Relaxed structures from a DFT study of gaseous SeEtCl; name: chloro(ethyl)selenium

They can include metastable forms and fragments. An ion may have rearranged or come apart. Learned potentials proposed many of the starting structures.

The neutral form of SeEtCl (2 C, 1 Cl, 5 H and 1 Se atoms, singlet), relaxed in ωB97X-D3(BJ):
9
pbc="F F F"
Se 0.075 0.227 -1.99
C -0.51 -0.251 0.815
C 0.239 0.689 -0.114
H -1.577 -0.258 0.585
H -0.379 0.062 1.854
H -0.133 -1.27 0.716
H -0.163 1.707 -0.076
H 1.303 0.74 0.116
Cl 1.145 -1.647 -1.908

The cation of SeEtCl (2 C, 1 Cl, 5 H and 1 Se atoms, charge +1, doublet), relaxed in ωB97X-D3(BJ):
9
pbc="F F F"
Se 0.186 0.099 -1.965
C -0.535 -0.233 0.804
C 0.232 0.699 -0.128
H -1.584 -0.32 0.519
H -0.49 0.194 1.808
H -0.083 -1.225 0.839
H -0.207 1.699 -0.191
H 1.292 0.788 0.125
Cl 1.189 -1.701 -1.812

The anion of SeEtCl (2 C, 1 Cl, 5 H and 1 Se atoms, charge -1, doublet), relaxed in ωB97X-D3(BJ):
9
pbc="F F F"
Se -0.446 0.563 -1.943
C -0.4 -0.037 0.893
C 0.439 0.589 -0.211
H -1.342 0.505 1.018
H 0.137 -0.029 1.851
H -0.629 -1.07 0.626
H 0.672 1.636 0.009
H 1.376 0.046 -0.335
Cl 0.193 -2.202 -1.908
